Relaxed surfaces of MoS2 (P63/mmc)

Miller indices refer to the conventional cell with roughly a = 3.2 Å, c = 12.3 Å. A slab's termination, or an adsorbate's site, needn't be the most stable one. Unless it was free, the lattice is the bulk crystal's, which may come from another functional.

A (0001) slab (2 Mo and 4 S atoms), relaxed in r2SCAN+D4:
6
Lattice="3.1741 0 0 -1.5871 2.7489 0 0 0 23.9289" pbc="T T F"
S 0 1.833 7.29
Mo 1.587 0.916 8.843
S 0 1.833 10.397
S 1.587 0.916 13.532
Mo 0 1.833 15.086
S 1.587 0.916 16.639

A (0001) slab with CO added as an adsorbate (1 C, 8 Mo, 1 O and 16 S atoms), relaxed in r2SCAN+D4 with the first 12 atoms held:
26
Lattice="6.3483 0 0 -3.1741 5.4978 0 0 0 23.9289" pbc="T T F"
S 0 1.833 6.04
S 3.174 1.833 6.04
S -1.587 4.581 6.04
S 1.587 4.581 6.04
Mo 1.587 0.916 7.593
Mo 4.761 0.916 7.593
Mo 0 3.665 7.593
Mo 3.174 3.665 7.593
S 0 1.833 9.147
S 3.174 1.833 9.147
S -1.587 4.581 9.147
S 1.587 4.581 9.147
S 1.588 0.912 12.288
S 4.76 0.912 12.288
S 0 3.661 12.287
S 3.174 3.66 12.289
Mo 0 1.829 13.84
Mo 3.174 1.828 13.843
Mo -1.587 4.576 13.842
Mo 1.587 4.576 13.842
S 1.585 0.912 15.394
S 4.763 0.911 15.394
S 0 3.66 15.397
S 3.174 3.661 15.397
C 3.174 0.795 18.592
O 3.19 1.914 18.72

A (0001) slab with H added as an adsorbate (1 H, 8 Mo and 16 S atoms), relaxed in r2SCAN+D4 with the first 12 atoms held:
25
Lattice="6.3483 0 0 -3.1741 5.4978 0 0 0 23.9289" pbc="T T F"
S 0 1.833 6.04
S 3.174 1.833 6.04
S -1.587 4.581 6.04
S 1.587 4.581 6.04
Mo 1.587 0.916 7.593
Mo 4.761 0.916 7.593
Mo 0 3.665 7.593
Mo 3.174 3.665 7.593
S 0 1.833 9.147
S 3.174 1.833 9.147
S -1.587 4.581 9.147
S 1.587 4.581 9.147
S 4.771 0.907 12.241
S 0.017 3.669 12.241
S 3.176 3.67 12.241
S 1.597 0.916 12.299
Mo -0.047 1.865 13.818
Mo 3.241 1.865 13.818
Mo -1.577 4.516 13.818
Mo 1.597 4.581 13.814
S 1.597 0.916 15.244
S 4.771 0.898 15.393
S 0.025 3.674 15.392
S 3.169 3.674 15.393
H 1.595 0.915 16.606

A (0001) slab with H added as an adsorbate (1 H, 8 Mo and 16 S atoms, net moment 1 μB), relaxed in r2SCAN+D4 with the first 12 atoms held:
25
Lattice="6.3483 0 0 -3.1741 5.4978 0 0 0 23.9289" pbc="T T F"
S 0 1.833 6.04
S 3.174 1.833 6.04
S -1.587 4.581 6.04
S 1.587 4.581 6.04
Mo 1.587 0.916 7.593
Mo 4.761 0.916 7.593
Mo 0 3.665 7.593
Mo 3.174 3.665 7.593
S 0 1.833 9.147
S 3.174 1.833 9.147
S -1.587 4.581 9.147
S 1.587 4.581 9.147
S 1.656 0.879 12.258
S 4.765 0.879 12.258
S 0.036 3.671 12.328
S 3.211 3.68 12.318
Mo 0.036 1.787 13.729
Mo 3.211 1.848 13.844
Mo -1.553 4.593 13.886
Mo 1.625 4.592 13.885
S 1.593 0.978 15.373
S 4.828 0.977 15.374
S 3.21 3.668 15.418
S 0.036 4.048 15.721
H 0.039 2.71 15.921

A (0001) slab with H added as an adsorbate (1 H, 8 Mo and 16 S atoms), relaxed in r2SCAN+D4 with the first 12 atoms held:
25
Lattice="6.3483 0 0 -3.1741 5.4978 0 0 0 23.9289" pbc="T T F"
S 0 1.833 6.04
S 3.174 1.833 6.04
S -1.587 4.581 6.04
S 1.587 4.581 6.04
Mo 1.587 0.916 7.593
Mo 4.761 0.916 7.593
Mo 0 3.665 7.593
Mo 3.174 3.665 7.593
S 0 1.833 9.147
S 3.174 1.833 9.147
S -1.587 4.581 9.147
S 1.587 4.581 9.147
S -0.003 3.667 12.233
S 1.607 0.931 12.261
S 4.735 0.932 12.262
S 3.171 3.64 12.262
H 6.345 0.002 13.832
Mo 3.17 1.834 13.835
Mo -0.003 1.889 13.837
Mo -1.543 4.556 13.837
Mo 1.536 4.555 13.837
S 1.607 0.931 15.409
S 4.735 0.931 15.408
S 3.171 3.64 15.408
S -0.004 3.667 15.441

A (0001) slab with H added as an adsorbate (1 H, 8 Mo and 16 S atoms, net moment 1 μB), relaxed in HSE06+D4 with the first 12 atoms held:
25
Lattice="6.3483 0 0 -3.1741 5.4978 0 0 0 23.9289" pbc="T T F"
S 0 1.833 6.04
S 3.174 1.833 6.04
S -1.587 4.581 6.04
S 1.587 4.581 6.04
Mo 1.587 0.916 7.593
Mo 4.761 0.916 7.593
Mo 0 3.665 7.593
Mo 3.174 3.665 7.593
S 0 1.833 9.147
S 3.174 1.833 9.147
S -1.587 4.581 9.147
S 1.587 4.581 9.147
S 1.626 0.883 12.118
S 4.723 0.884 12.118
S 0.001 3.672 12.185
S 3.175 3.684 12.176
Mo 0.001 1.787 13.57
Mo 3.175 1.856 13.687
Mo -1.59 4.596 13.721
Mo 1.591 4.597 13.721
S 1.558 0.976 15.196
S 4.791 0.977 15.196
S 3.175 3.672 15.236
S 0.001 4.052 15.521
H 0.001 2.713 15.718

A (0001) slab with H added as an adsorbate (1 H, 8 Mo and 16 S atoms, net moment 1 μB), relaxed in HSE06+D4 with the first 12 atoms held:
25
Lattice="6.3483 0 0 -3.1741 5.4978 0 0 0 23.9289" pbc="T T F"
S 0 1.833 6.04
S 3.174 1.833 6.04
S -1.587 4.581 6.04
S 1.587 4.581 6.04
Mo 1.587 0.916 7.593
Mo 4.761 0.916 7.593
Mo 0 3.665 7.593
Mo 3.174 3.665 7.593
S 0 1.833 9.147
S 3.174 1.833 9.147
S -1.587 4.581 9.147
S 1.587 4.581 9.147
S 4.767 0.914 12.139
S 0.006 3.662 12.139
S 3.155 3.677 12.087
S 1.623 0.896 12.196
Mo -0.023 1.846 13.673
Mo 3.234 1.933 13.68
Mo -1.642 4.48 13.68
Mo 1.606 4.571 13.676
S 1.623 0.896 15.071
S 4.772 0.911 15.21
S 0.011 3.659 15.21
S 3.145 3.683 15.274
H 1.569 0.926 16.418
